Relaxed point defects in CsIOF4 (Pnma)

Each is one defect in a periodic cell, named by the atoms that it adds and removes. Nearby atoms may have rearranged, and its site needn't be the most stable one. Unless it was free, the lattice is the bulk crystal's, which may come from another functional.

Cr in place of one I atom (CrCs16F64I15O16, charge -1, atomic moments summing to 1.8 μB), loosely relaxed in r2SCAN:
112
Lattice="-12.331 0 0 -6.1655 12.1135 0 0 0 -15.3986" pbc="T T T"
Cs -11.039 1.478 -14.137
F -8.314 3.152 -14.119
F -2.122 3.159 -14.086
F -14.449 5.941 -14.088
F -8.308 5.916 -14.098
F -14.479 9.243 -14.084
F -8.291 9.196 -14.068
F -14.453 12.012 -14.077
F -8.276 11.971 -14.061
Cs -4.796 1.511 -13.847
O -12.237 4.545 -13.832
O -6.093 4.529 -13.836
Cs -4.834 7.545 -13.832
Cs -11.006 7.59 -13.841
O -12.248 10.606 -13.808
O -6.072 10.568 -13.797
I -13.717 4.546 -12.895
I -7.575 4.527 -12.905
I -13.731 10.614 -12.879
I -7.556 10.579 -12.867
F -12.928 3.139 -11.709
F -6.769 3.111 -11.729
F -6.779 5.938 -11.719
F -12.918 5.964 -11.716
F -12.947 9.192 -11.697
F -6.767 9.159 -11.683
F -12.921 12.02 -11.695
F -6.762 11.99 -11.688
F -9.845 3.142 -11.38
F -3.676 3.128 -11.375
F -9.849 5.963 -11.373
F -3.682 5.96 -11.364
F -16.018 9.175 -11.381
F -9.854 9.182 -11.362
F -16.01 11.999 -11.384
F -9.839 12.017 -11.363
I -10.638 4.542 -10.19
I -4.476 4.535 -10.195
I -16.805 10.595 -10.198
I -10.639 10.606 -10.184
Cs -7.922 1.518 -9.289
O -9.151 4.545 -9.266
O -2.994 4.537 -9.26
O -15.318 10.586 -9.273
O -9.153 10.595 -9.256
Cs -1.712 1.516 -9.21
Cs -14.063 7.576 -9.249
Cs -7.913 7.556 -9.246
F -11.359 3.15 -8.988
F -5.196 3.139 -9.005
F -11.368 5.928 -8.984
F -5.211 5.912 -8.984
F -11.377 9.232 -8.972
F -5.206 9.214 -8.988
F -17.521 11.99 -8.996
F -11.349 12.003 -8.99
F -6.968 0.133 -6.489
F -6.977 2.899 -6.489
F -0.871 0.17 -6.361
F -13.273 2.928 -6.376
F -13.27 6.204 -6.393
F -7.087 6.191 -6.411
F -13.257 8.971 -6.394
F -7.096 8.956 -6.387
O -9.195 1.504 -6.309
O -15.479 7.595 -6.156
O -9.31 7.57 -6.155
O -3.1 1.493 -6.082
Cs -4.368 4.502 -6.101
Cs -10.52 10.637 -6.081
Cs -16.776 10.679 -6.029
Cs -10.661 4.44 -5.946
I -7.76 1.515 -5.304
I -14.013 7.591 -5.198
I -7.841 7.563 -5.2
I -1.622 1.542 -5.13
F -8.578 0.091 -4.183
F -8.58 2.942 -4.197
F -2.408 0.102 -3.959
F -2.503 2.949 -4.002
F -14.82 6.162 -4.046
F -8.665 6.157 -4.032
F -14.838 8.986 -4.019
F -8.635 8.984 -4.034
F -11.627 0.286 -3.763
F -11.924 2.849 -3.668
F -5.57 6.076 -3.676
F -11.755 6.266 -3.656
F -5.574 8.902 -3.654
F -5.519 0.094 -3.644
F -5.535 2.906 -3.639
F -11.723 9.073 -3.649
I -4.712 1.5 -2.461
I -4.783 7.472 -2.477
I -10.936 7.669 -2.464
Cr -11.38 1.498 -2.418
F -10.225 2.674 -1.687
Cs -7.715 4.379 -1.64
Cs -13.56 4.483 -1.644
Cs -7.295 10.677 -1.576
Cs -14.03 10.822 -1.604
O -12.755 1.544 -1.526
O -6.193 1.488 -1.522
O -6.265 7.458 -1.548
O -12.407 7.684 -1.518
F -10.561 0.133 -1.399
F -3.966 0.135 -1.251
F -4 2.893 -1.26
F -4.028 6.101 -1.284
F -10.221 6.249 -1.272
F -16.396 8.855 -1.254
F -10.15 9.014 -1.259

Cr in place of one I atom (CrCs16F64I15O16, charge -3, atomic moments summing to 1.8 μB), loosely relaxed in r2SCAN:
112
Lattice="-12.331 0 0 -6.1655 12.1135 0 0 0 -15.3986" pbc="T T T"
F -8.144 9.274 -14.462
F -14.699 11.972 -14.25
F -14.707 9.221 -14.223
F -8.348 5.74 -14.127
F -14.393 5.969 -14.076
O -12.47 10.584 -14.132
F -8.066 11.954 -14.129
Cs -11.188 1.453 -14.015
F -8.356 2.992 -14.024
F -2.045 3.2 -14.049
O -6.122 4.375 -13.907
Cs -4.858 7.497 -13.858
O -5.923 10.438 -13.906
Cs -4.594 1.377 -13.779
O -12.169 4.607 -13.79
Cs -10.782 7.711 -13.746
I -13.872 10.605 -13.081
I -7.422 10.413 -12.958
I -7.556 4.4 -12.903
I -13.648 4.597 -12.854
F -8.801 8.769 -12.045
F -13.032 9.176 -11.969
F -12.971 12.019 -11.998
F -6.708 5.862 -11.811
F -6.637 11.897 -11.762
F -6.69 3.047 -11.717
F -12.883 3.166 -11.702
F -12.853 5.998 -11.664
F -6.338 9.203 -11.703
F -9.669 11.609 -11.737
F -3.555 6.024 -11.455
F -9.778 5.822 -11.354
F -9.799 3.048 -11.277
F -3.674 3.18 -11.316
F -15.935 12.051 -11.294
F -15.881 9.253 -11.241
I -10.693 10.496 -10.303
I -4.436 4.699 -10.222
I -10.593 4.458 -10.119
I -16.788 10.67 -10.121
Cs -7.931 7.689 -9.483
O -2.976 4.661 -9.259
Cs -14.044 7.669 -9.26
Cs -7.314 1.231 -9.216
Cs -2.086 1.28 -9.172
O -9.131 4.488 -9.162
F -5.082 6.217 -9.161
O -9.204 10.416 -9.249
O -15.36 10.706 -9.102
F -11.345 5.906 -8.973
F -11.374 3.13 -8.899
F -5.335 3.543 -8.926
F -5.206 9.268 -8.93
F -11.816 9.503 -8.892
F -17.635 12.011 -8.94
F -4.734 0.706 -8.291
F -7.007 2.814 -6.421
F -7.134 6.118 -6.41
F -13.318 6.193 -6.377
F -7.14 8.9 -6.412
F -13.387 8.955 -6.386
Cs -10.518 10.797 -6.371
F -7.148 0.001 -6.348
F -1.023 0.117 -6.238
O -9.275 1.516 -6.244
F -13.195 2.877 -6.235
O -9.363 7.502 -6.17
Cs -10.606 4.449 -6.063
Cs -4.401 4.444 -6.115
O -15.564 7.525 -6.105
Cs -16.874 10.719 -6.01
O -3.125 1.631 -5.88
I -7.846 1.462 -5.236
I -7.891 7.514 -5.23
I -14.076 7.572 -5.184
I -1.623 1.532 -4.984
F -8.694 0.062 -4.118
F -8.639 2.904 -4.101
F -8.675 8.939 -4.062
F -14.83 6.137 -3.992
F -8.703 6.124 -4.019
F -14.904 8.977 -4.016
F -2.492 0.116 -3.86
F -2.366 2.982 -3.786
F -11.771 9.082 -3.769
F -11.635 2.821 -3.686
F -5.584 6.026 -3.695
F -11.751 6.255 -3.717
F -5.637 8.842 -3.703
F -5.581 0.146 -3.599
F -11.82 0.235 -3.623
F -5.562 2.964 -3.592
I -4.815 7.445 -2.514
I -10.996 7.718 -2.544
I -4.747 1.545 -2.428
Cr -11.367 1.596 -2.35
O -12.501 7.714 -1.651
Cs -13.903 10.741 -1.653
F -10.161 0.469 -1.598
Cs -7.924 4.327 -1.555
O -6.29 7.401 -1.574
Cs -7.362 10.651 -1.62
O -12.768 1.494 -1.492
O -6.218 1.553 -1.475
Cs -13.424 4.535 -1.504
F -16.466 8.892 -1.351
F -10.303 9.134 -1.381
F -10.624 2.995 -1.306
F -3.998 6.134 -1.286
F -10.281 6.37 -1.27
F -4.022 0.143 -1.247
F -3.986 2.897 -1.21

Cr in place of one I atom (CrCs16F64I15O16, charge -2, atomic moments summing to 1.1 μB), loosely relaxed in r2SCAN:
112
Lattice="-12.331 0 0 -6.1655 12.1135 0 0 0 -15.3986" pbc="T T T"
F -14.975 9.744 -14.304
F -8.031 0.135 -14.152
F -8.378 3.3 -14.174
Cs -10.789 1.305 -14.125
F -2.192 3.153 -14.104
F -14.427 5.939 -14.079
F -8.304 6.041 -14.045
F -8.325 9.188 -14.05
F -8.33 11.948 -14.047
O -12.256 4.466 -13.873
O -6.114 4.599 -13.871
O -12.265 10.402 -13.915
Cs -5.062 1.307 -13.803
Cs -4.786 7.619 -13.838
O -6.11 10.565 -13.832
Cs -11.036 7.608 -13.707
I -13.721 4.491 -12.916
I -7.581 4.601 -12.918
I -13.713 10.457 -12.871
I -7.57 10.573 -12.864
F -6.774 3.153 -11.772
F -12.945 3.072 -11.743
F -12.875 5.884 -11.723
F -6.757 5.978 -11.714
F -6.736 9.148 -11.704
F -6.74 11.98 -11.705
F -12.631 11.819 -11.562
F -9.82 3.073 -11.365
F -3.671 3.145 -11.398
F -3.673 5.98 -11.383
F -9.778 11.952 -11.38
F -9.83 5.897 -11.319
F -16 9.147 -11.281
F -9.751 9.139 -11.33
F -12.572 9.223 -11.327
F -16.04 11.973 -11.279
I -10.633 4.45 -10.171
I -4.465 4.549 -10.221
I -16.847 10.558 -10.133
I -10.583 10.555 -10.148
Cs -7.792 1.382 -9.4
Cs -1.78 1.467 -9.26
O -2.987 4.56 -9.281
Cs -13.943 7.624 -9.288
O -9.069 10.587 -9.251
O -9.162 4.451 -9.223
Cs -7.942 7.555 -9.241
F -5.165 3.125 -9.055
O -15.4 10.573 -9.146
F -11.376 3.048 -9.003
F -5.233 5.889 -8.98
F -11.388 5.816 -8.949
F -5.272 9.166 -8.943
F -17.636 11.93 -8.95
F -11.282 11.962 -8.91
F -11.237 9.196 -8.843
F -6.818 2.726 -6.606
F -0.88 0.216 -6.397
F -13.305 2.976 -6.401
F -13.266 6.232 -6.357
F -7.125 6.185 -6.386
F -13.251 8.994 -6.363
F -7.117 8.961 -6.363
F -13.262 12.107 -6.376
O -9.175 1.581 -6.346
O -3.12 1.522 -6.091
Cs -4.356 4.534 -6.146
O -15.48 7.62 -6.134
O -9.333 7.581 -6.136
Cs -10.522 10.648 -6.095
Cs -10.676 4.473 -5.978
Cs -16.76 10.713 -6.037
I -7.753 1.539 -5.323
I -1.632 1.577 -5.158
I -14.017 7.624 -5.171
I -7.867 7.571 -5.179
F -8.426 3.15 -4.373
F -8.714 0.299 -4.096
F -2.413 0.147 -3.969
F -2.489 2.996 -4.025
F -14.832 6.193 -4.019
F -8.708 6.187 -3.996
F -14.843 9.032 -4.013
F -8.649 9 -4.021
F -11.754 0.254 -3.801
F -5.528 0.135 -3.67
F -11.833 2.837 -3.718
F -5.507 2.945 -3.684
F -5.562 6.08 -3.744
F -5.595 8.914 -3.715
F -11.786 6.27 -3.633
F -11.724 9.076 -3.612
Cr -11.382 1.456 -2.469
I -4.715 1.539 -2.487
I -4.815 7.491 -2.525
I -10.963 7.663 -2.423
F -10.088 2.508 -1.79
Cs -7.712 4.393 -1.665
O -12.734 1.619 -1.559
O -6.204 1.555 -1.564
Cs -13.569 4.5 -1.628
O -6.321 7.449 -1.634
Cs -7.314 10.706 -1.553
F -10.685 0.023 -1.452
O -12.439 7.685 -1.485
Cs -14.059 10.936 -1.494
F -3.998 0.163 -1.27
F -3.998 2.933 -1.301
F -4.057 6.148 -1.298
F -16.495 8.897 -1.313
F -10.271 6.216 -1.247
F -10.164 8.995 -1.221

Cr in place of one I atom (CrCs16F64I15O16, atomic moments summing to 0.9 μB), loosely relaxed in r2SCAN:
112
Lattice="-12.331 0 0 -6.1655 12.1135 0 0 0 -15.3986" pbc="T T T"
F -2.109 3.146 -14.133
F -8.318 3.165 -14.134
F -14.434 5.916 -14.127
F -8.301 5.931 -14.116
F -14.473 9.215 -14.114
F -8.285 9.216 -14.108
F -14.467 11.981 -14.122
F -8.269 11.985 -14.114
O -12.226 4.52 -13.863
O -6.089 4.536 -13.864
O -12.25 10.591 -13.855
Cs -10.929 1.502 -13.781
Cs -4.808 1.511 -13.839
Cs -10.987 7.579 -13.821
Cs -4.819 7.553 -13.821
O -6.066 10.592 -13.845
I -13.706 4.524 -12.924
I -7.565 4.542 -12.921
I -13.726 10.594 -12.914
I -7.545 10.6 -12.906
F -12.911 3.109 -11.747
F -6.763 3.123 -11.749
F -12.905 5.936 -11.746
F -6.763 5.95 -11.744
F -12.932 9.179 -11.737
F -6.752 9.185 -11.728
F -12.919 12.006 -11.738
F -6.739 12.012 -11.732
F -9.839 3.13 -11.371
F -3.657 3.128 -11.396
F -9.836 5.957 -11.362
F -3.66 5.953 -11.386
F -16.007 9.177 -11.364
F -9.835 9.186 -11.378
F -15.995 12.005 -11.37
F -9.817 12.012 -11.38
I -10.638 4.544 -10.186
I -4.459 4.535 -10.214
I -16.801 10.594 -10.186
I -10.626 10.605 -10.201
Cs -7.886 1.513 -9.272
Cs -1.73 1.514 -9.256
O -2.98 4.535 -9.274
Cs -14.059 7.572 -9.265
Cs -7.896 7.566 -9.265
O -9.146 10.593 -9.264
O -9.161 4.537 -9.247
O -15.322 10.589 -9.249
F -5.182 3.139 -9.022
F -11.383 3.16 -8.99
F -11.372 5.928 -8.985
F -5.199 5.912 -9.005
F -11.373 9.233 -8.992
F -5.212 9.217 -8.982
F -17.533 11.985 -8.99
F -11.34 12.003 -9.006
F -7.041 0.133 -6.447
F -0.898 0.149 -6.385
F -13.26 2.928 -6.378
F -7.035 2.894 -6.444
F -13.272 6.208 -6.385
F -7.112 6.19 -6.408
F -13.278 8.979 -6.384
F -7.109 8.961 -6.375
O -9.259 1.516 -6.252
O -15.493 7.591 -6.153
O -9.327 7.576 -6.153
O -3.12 1.514 -6.094
Cs -10.583 4.497 -6.077
Cs -4.407 4.529 -6.129
Cs -10.569 10.62 -6.118
Cs -16.749 10.656 -6.075
I -7.818 1.515 -5.253
I -1.63 1.529 -5.173
I -14.026 7.593 -5.196
I -7.858 7.563 -5.2
F -8.638 0.095 -4.122
F -8.625 2.944 -4.132
F -2.405 0.114 -3.974
F -2.423 2.937 -3.981
F -14.839 6.172 -4.028
F -8.681 6.151 -4.036
F -14.849 8.996 -4.02
F -8.665 8.974 -4.017
F -5.58 6.129 -3.681
F -11.771 6.19 -3.664
F -11.736 9.023 -3.656
F -5.596 8.965 -3.662
F -5.537 0.092 -3.645
F -5.54 2.92 -3.642
F -11.731 0.291 -3.538
F -11.714 2.744 -3.529
I -4.721 1.507 -2.481
I -4.801 7.539 -2.491
I -10.958 7.599 -2.485
Cr -11.453 1.507 -2.245
Cs -7.645 4.431 -1.628
Cs -13.697 4.657 -1.588
O -6.289 7.52 -1.568
Cs -7.52 10.489 -1.57
Cs -13.827 10.707 -1.621
F -10.449 0.265 -1.462
O -6.185 1.501 -1.519
F -10.359 2.688 -1.5
O -12.438 7.619 -1.549
O -12.762 1.541 -1.406
F -3.957 0.131 -1.285
F -3.972 2.891 -1.289
F -10.255 6.188 -1.288
F -4.053 6.167 -1.283
F -16.424 8.93 -1.275
F -10.19 8.953 -1.268

Cr in place of one I atom (CrCs16F64I15O16, atomic moments summing to 0.9 μB), loosely relaxed in HSE06:
112
Lattice="-12.331 0 0 -6.1655 12.1135 0 0 0 -15.3986" pbc="T T T"
F -8.322 3.174 -14.125
F -2.115 3.151 -14.125
F -14.445 5.903 -14.113
F -8.304 5.922 -14.11
F -14.468 9.232 -14.106
F -8.281 9.235 -14.098
F -14.463 11.977 -14.112
F -8.264 11.985 -14.111
O -12.249 4.522 -13.871
O -6.11 4.535 -13.878
O -12.262 10.6 -13.862
O -6.075 10.604 -13.852
Cs -10.895 1.505 -13.783
Cs -4.806 1.512 -13.84
Cs -10.981 7.582 -13.822
Cs -4.815 7.558 -13.823
I -13.715 4.519 -12.93
I -7.571 4.542 -12.931
I -13.726 10.601 -12.92
I -7.543 10.613 -12.915
F -12.923 3.12 -11.766
F -6.777 3.137 -11.771
F -12.924 5.917 -11.76
F -6.771 5.934 -11.765
F -12.937 9.2 -11.756
F -12.929 12.003 -11.758
F -6.748 12.013 -11.753
F -6.759 9.21 -11.747
F -3.667 3.145 -11.377
F -3.674 5.948 -11.367
F -9.852 9.195 -11.357
F -9.839 11.991 -11.362
F -9.844 3.151 -11.344
F -9.845 5.954 -11.338
F -16.02 9.185 -11.336
F -16.01 11.984 -11.344
I -4.461 4.54 -10.208
I -10.639 4.551 -10.174
I -16.81 10.589 -10.172
I -10.638 10.6 -10.193
Cs -7.882 1.516 -9.268
Cs -1.722 1.517 -9.262
O -2.992 4.544 -9.272
Cs -14.053 7.575 -9.263
Cs -7.89 7.567 -9.262
O -9.17 10.591 -9.256
O -9.173 4.547 -9.235
O -15.344 10.588 -9.233
F -11.376 3.178 -8.989
F -5.181 3.155 -9.028
F -11.372 5.926 -8.989
F -5.201 5.904 -9.013
F -11.384 9.237 -8.999
F -5.219 9.221 -8.983
F -17.539 11.971 -8.99
F -11.352 11.987 -9.013
F -7.05 0.134 -6.435
F -0.913 0.153 -6.389
F -13.26 2.917 -6.38
F -7.039 2.884 -6.441
F -13.266 6.217 -6.381
F -7.107 6.191 -6.398
F -7.112 8.937 -6.374
F -13.28 8.963 -6.382
O -9.251 1.518 -6.267
O -15.477 7.583 -6.163
O -9.312 7.561 -6.161
O -3.115 1.518 -6.102
Cs -10.594 4.496 -6.07
Cs -4.422 4.53 -6.132
Cs -10.583 10.611 -6.124
Cs -16.764 10.656 -6.072
I -7.825 1.516 -5.266
I -1.632 1.527 -5.188
I -14.023 7.589 -5.207
I -7.855 7.552 -5.208
F -8.628 2.934 -4.159
F -8.647 0.122 -4.141
F -14.826 6.179 -4.052
F -8.666 6.152 -4.053
F -2.397 0.124 -4.003
F -2.408 2.924 -4.005
F -8.658 8.95 -4.041
F -14.841 8.978 -4.043
F -5.564 6.139 -3.663
F -11.754 6.213 -3.652
F -5.588 8.946 -3.651
F -5.539 0.096 -3.618
F -5.544 2.899 -3.622
F -11.722 9.016 -3.64
F -11.704 0.289 -3.518
F -11.679 2.736 -3.509
I -4.726 1.501 -2.473
I -4.796 7.54 -2.489
I -10.951 7.605 -2.481
Cr -11.408 1.503 -2.234
Cs -7.663 4.419 -1.625
Cs -13.711 4.683 -1.582
O -6.27 7.519 -1.564
Cs -7.534 10.462 -1.575
Cs -13.843 10.716 -1.62
O -6.172 1.497 -1.501
F -10.322 2.687 -1.471
O -12.42 7.624 -1.546
F -10.399 0.26 -1.448
O -12.699 1.533 -1.404
F -3.955 0.139 -1.294
F -3.974 2.88 -1.301
F -10.25 6.204 -1.3
F -4.052 6.18 -1.293
F -16.422 8.921 -1.289
F -10.19 8.947 -1.276

Cr in place of one I atom (CrCs16F64I15O16, charge -1, atomic moments summing to 1.8 μB), loosely relaxed in HSE06:
112
Lattice="-12.331 0 0 -6.1655 12.1135 0 0 0 -15.3986" pbc="T T T"
Cs -11.008 1.482 -14.134
F -8.318 3.159 -14.113
F -2.128 3.167 -14.078
F -14.453 5.925 -14.086
F -8.31 5.902 -14.092
F -8.281 9.213 -14.064
F -14.474 9.268 -14.082
F -14.441 12.017 -14.068
F -8.272 11.963 -14.054
Cs -4.793 1.509 -13.848
O -12.256 4.544 -13.837
O -6.111 4.523 -13.848
Cs -4.828 7.543 -13.836
Cs -11 7.596 -13.842
O -12.257 10.616 -13.813
O -6.077 10.574 -13.795
I -13.724 4.544 -12.903
I -7.58 4.522 -12.915
I -13.73 10.625 -12.887
I -7.554 10.585 -12.873
F -6.784 3.117 -11.753
F -12.94 3.148 -11.732
F -12.933 5.949 -11.734
F -6.785 5.917 -11.741
F -12.952 9.214 -11.721
F -6.773 9.174 -11.702
F -12.928 12.02 -11.716
F -6.768 11.987 -11.709
F -3.684 3.149 -11.363
F -9.859 3.158 -11.364
F -9.859 5.956 -11.355
F -16.033 9.181 -11.363
F -16.027 11.98 -11.368
F -3.691 5.956 -11.35
F -9.871 9.191 -11.342
F -9.853 11.997 -11.348
I -10.639 4.548 -10.183
I -4.476 4.542 -10.192
I -16.812 10.588 -10.192
I -10.647 10.604 -10.178
Cs -7.914 1.517 -9.288
O -9.16 4.55 -9.266
O -3.004 4.546 -9.261
O -15.334 10.585 -9.272
O -9.173 10.592 -9.25
Cs -1.705 1.516 -9.22
Cs -14.055 7.58 -9.246
Cs -7.904 7.554 -9.243
F -11.356 3.169 -8.993
F -5.187 3.153 -9.018
F -11.363 5.922 -8.988
F -5.212 5.903 -8.993
F -11.386 9.243 -8.978
F -5.208 9.219 -8.993
F -17.524 11.972 -9.004
F -11.351 11.993 -9
F -6.969 0.136 -6.49
F -6.972 2.881 -6.501
F -0.873 0.186 -6.369
F -13.28 2.928 -6.376
F -13.256 6.221 -6.382
F -7.085 6.192 -6.402
F -7.095 8.935 -6.379
F -13.258 8.963 -6.383
O -9.177 1.507 -6.337
O -15.46 7.59 -6.166
O -9.293 7.56 -6.166
O -3.092 1.494 -6.102
Cs -4.381 4.505 -6.104
Cs -10.534 10.631 -6.083
Cs -16.79 10.69 -6.019
Cs -10.672 4.432 -5.94
I -7.76 1.514 -5.324
I -1.625 1.543 -5.152
I -14.009 7.592 -5.202
I -7.84 7.551 -5.208
F -8.578 0.115 -4.21
F -8.572 2.935 -4.239
F -14.808 6.172 -4.065
F -8.659 6.16 -4.052
F -8.631 8.958 -4.053
F -2.408 0.117 -3.999
F -2.494 2.938 -4.037
F -14.834 8.971 -4.035
F -11.621 0.287 -3.736
F -5.556 6.08 -3.653
F -5.518 0.097 -3.609
F -11.895 2.841 -3.646
F -5.538 2.881 -3.612
F -11.75 6.293 -3.626
F -5.57 8.876 -3.628
F -11.717 9.073 -3.618
I -4.779 7.465 -2.466
Cr -11.365 1.497 -2.389
I -4.718 1.494 -2.446
I -10.938 7.68 -2.447
F -10.177 2.665 -1.666
Cs -7.731 4.364 -1.645
Cs -13.563 4.473 -1.644
Cs -7.31 10.681 -1.575
Cs -14.041 10.834 -1.614
O -6.179 1.485 -1.494
O -12.726 1.551 -1.495
O -6.248 7.451 -1.533
O -12.398 7.693 -1.5
F -10.536 0.122 -1.387
F -3.968 0.141 -1.252
F -4.006 2.88 -1.262
F -4.028 6.096 -1.291
F -10.227 6.27 -1.271
F -16.394 8.836 -1.254
F -10.162 9.022 -1.258

Cr in place of one I atom (CrCs16F64I15O16, charge -2, atomic moments summing to 0.8 μB), loosely relaxed in HSE06:
112
Lattice="-12.331 0 0 -6.1655 12.1135 0 0 0 -15.3986" pbc="T T T"
F -8.044 0.286 -14.254
Cs -10.807 1.352 -14.151
F -2.168 3.136 -14.193
F -8.433 3.351 -14.188
F -14.9 9.591 -14.234
F -14.454 5.901 -14.103
F -8.341 9.182 -14.052
F -8.348 6.059 -14.024
O -12.336 10.436 -13.959
F -8.384 11.919 -14.046
Cs -5.051 1.345 -13.88
O -12.273 4.482 -13.943
O -6.171 4.622 -13.929
Cs -4.796 7.594 -13.854
O -6.158 10.58 -13.896
Cs -11.094 7.653 -13.64
I -13.725 4.452 -12.987
I -7.609 4.614 -12.951
I -13.754 10.58 -12.909
I -7.583 10.564 -12.896
F -12.941 3.018 -11.878
F -6.791 3.156 -11.855
F -12.902 5.789 -11.757
F -6.714 9.164 -11.767
F -6.755 11.966 -11.761
F -6.764 5.96 -11.748
F -12.751 11.795 -11.639
F -3.68 3.145 -11.424
F -3.69 5.95 -11.381
F -12.485 9.086 -11.357
F -9.818 3.082 -11.326
F -9.848 11.87 -11.33
F -9.848 5.874 -11.236
F -16.036 9.132 -11.189
F -9.672 9.093 -11.22
F -16.057 11.925 -11.21
I -4.471 4.524 -10.245
I -10.652 4.425 -10.136
I -16.868 10.533 -10.063
I -10.612 10.458 -10.115
Cs -7.815 1.403 -9.37
Cs -1.796 1.437 -9.29
O -3.003 4.533 -9.308
Cs -13.909 7.616 -9.345
O -9.207 4.417 -9.165
Cs -7.917 7.506 -9.213
O -9.14 10.583 -9.173
F -5.155 3.09 -9.108
O -15.434 10.559 -9.078
F -11.405 3.011 -9.017
F -5.248 5.836 -9.007
F -11.424 5.757 -8.922
F -5.294 9.156 -8.886
F -11.4 11.846 -8.933
F -17.665 11.899 -8.901
F -11.201 9.092 -8.827
F -6.78 2.753 -6.618
F -7.05 0.028 -6.381
F -0.916 0.206 -6.391
O -9.116 1.599 -6.409
F -13.272 2.95 -6.444
F -7.148 6.163 -6.352
F -7.114 8.914 -6.355
F -13.21 6.3 -6.349
F -13.251 9.04 -6.35
Cs -4.342 4.569 -6.161
O -3.1 1.56 -6.103
O -15.436 7.631 -6.145
O -9.327 7.572 -6.132
Cs -10.517 10.658 -6.083
Cs -16.791 10.728 -5.984
Cs -10.69 4.487 -5.949
I -7.726 1.565 -5.36
I -1.614 1.59 -5.185
I -7.876 7.556 -5.17
I -13.99 7.665 -5.176
F -8.429 3.142 -4.417
F -8.688 0.343 -4.153
F -2.434 3.017 -4.066
F -2.399 0.188 -4.013
F -14.772 6.232 -4.039
F -8.724 6.201 -3.995
F -14.841 9.043 -4.031
F -8.648 8.991 -4.038
F -11.756 0.29 -3.758
F -11.772 2.842 -3.668
F -5.495 2.968 -3.683
F -5.546 6.079 -3.717
F -5.607 8.885 -3.685
F -5.492 0.186 -3.649
F -11.743 6.332 -3.552
F -11.727 9.114 -3.517
I -4.673 1.59 -2.507
I -4.799 7.48 -2.519
Cr -11.402 1.473 -2.399
I -10.948 7.72 -2.348
F -10.095 2.516 -1.707
Cs -7.757 4.378 -1.67
Cs -13.523 4.521 -1.639
O -6.282 7.43 -1.609
Cs -7.311 10.713 -1.568
F -10.649 0.027 -1.464
O -12.724 1.623 -1.499
O -6.124 1.601 -1.545
Cs -14.051 10.961 -1.482
F -3.937 2.984 -1.355
O -12.41 7.706 -1.409
F -3.923 0.235 -1.314
F -4.026 6.138 -1.332
F -16.469 8.864 -1.315
F -10.222 6.308 -1.181
F -10.182 9.069 -1.172

Cr in place of one I atom (CrCs16F64I15O16, charge -3, atomic moments summing to 1.8 μB), loosely relaxed in HSE06:
112
Lattice="-12.331 0 0 -6.1655 12.1135 0 0 0 -15.3986" pbc="T T T"
F -8.161 9.292 -14.464
F -14.701 9.254 -14.221
F -14.659 11.98 -14.24
F -8.345 5.73 -14.147
F -14.398 5.964 -14.064
O -12.462 10.583 -14.128
F -8.123 11.918 -14.092
Cs -11.156 1.446 -14.002
F -8.335 2.997 -14.045
F -2.058 3.227 -14.035
O -6.132 4.385 -13.941
Cs -4.86 7.516 -13.874
O -5.966 10.441 -13.931
Cs -4.592 1.374 -13.754
O -12.189 4.602 -13.791
Cs -10.769 7.698 -13.744
I -13.856 10.613 -13.086
I -7.442 10.402 -12.971
I -7.555 4.404 -12.939
I -13.655 4.607 -12.854
F -8.804 8.72 -12.077
F -13.018 9.198 -11.987
F -12.958 12.01 -12.013
F -6.717 5.851 -11.86
F -6.694 3.066 -11.761
F -6.667 11.879 -11.813
F -12.893 3.193 -11.706
F -12.855 6 -11.69
F -6.353 9.223 -11.738
F -9.739 11.631 -11.657
F -3.582 6.053 -11.425
F -3.714 3.227 -11.282
F -9.781 5.789 -11.318
F -9.793 3.033 -11.221
F -15.883 9.292 -11.188
F -15.931 12.063 -11.245
I -10.705 10.458 -10.279
I -4.464 4.741 -10.207
I -10.595 4.441 -10.095
I -16.79 10.694 -10.094
Cs -7.959 7.714 -9.506
Cs -14.027 7.66 -9.26
Cs -7.318 1.254 -9.232
Cs -2.143 1.264 -9.183
O -3.017 4.694 -9.242
F -5.105 6.242 -9.151
O -9.215 10.418 -9.238
O -9.149 4.48 -9.132
O -15.38 10.717 -9.069
F -11.347 5.884 -8.975
F -11.379 3.134 -8.878
F -5.36 3.588 -8.93
F -5.228 9.314 -8.926
F -11.727 9.378 -8.89
F -17.626 12.042 -8.944
F -4.755 0.739 -8.336
F -7.001 2.813 -6.412
F -7.147 6.102 -6.436
F -13.306 6.204 -6.385
F -13.377 8.937 -6.378
F -7.134 8.87 -6.443
Cs -10.531 10.842 -6.413
F -7.143 0.005 -6.349
F -1.01 0.152 -6.277
O -9.251 1.518 -6.27
F -13.198 2.878 -6.278
O -9.348 7.491 -6.206
Cs -10.607 4.442 -6.057
Cs -4.409 4.432 -6.116
O -15.544 7.517 -6.108
Cs -16.888 10.73 -5.99
O -3.108 1.644 -5.928
I -7.841 1.465 -5.251
I -7.884 7.497 -5.27
I -14.065 7.558 -5.191
I -1.615 1.55 -5.036
F -8.705 0.091 -4.148
F -8.635 2.888 -4.129
F -8.688 6.123 -4.063
F -8.649 8.916 -4.114
F -14.813 6.127 -4.023
F -14.881 8.949 -4.025
F -2.475 0.151 -3.923
F -2.354 2.973 -3.84
F -11.633 2.785 -3.667
F -5.577 6.02 -3.68
F -11.738 6.276 -3.682
F -5.64 8.809 -3.673
F -11.737 9.079 -3.735
F -11.826 0.213 -3.571
F -5.576 0.162 -3.542
F -5.563 2.948 -3.532
I -4.819 7.423 -2.504
I -10.979 7.72 -2.525
I -4.744 1.544 -2.388
Cr -11.355 1.578 -2.316
Cs -13.925 10.762 -1.661
F -10.146 0.458 -1.565
Cs -7.929 4.3 -1.574
O -6.279 7.374 -1.563
O -12.471 7.723 -1.631
Cs -7.383 10.656 -1.633
Cs -13.423 4.518 -1.513
O -12.724 1.485 -1.447
O -6.193 1.544 -1.421
F -10.275 9.117 -1.37
F -10.601 2.99 -1.298
F -4.005 6.112 -1.298
F -10.265 6.373 -1.273
F -16.476 8.856 -1.345
F -4.003 0.155 -1.232
F -3.981 2.889 -1.192
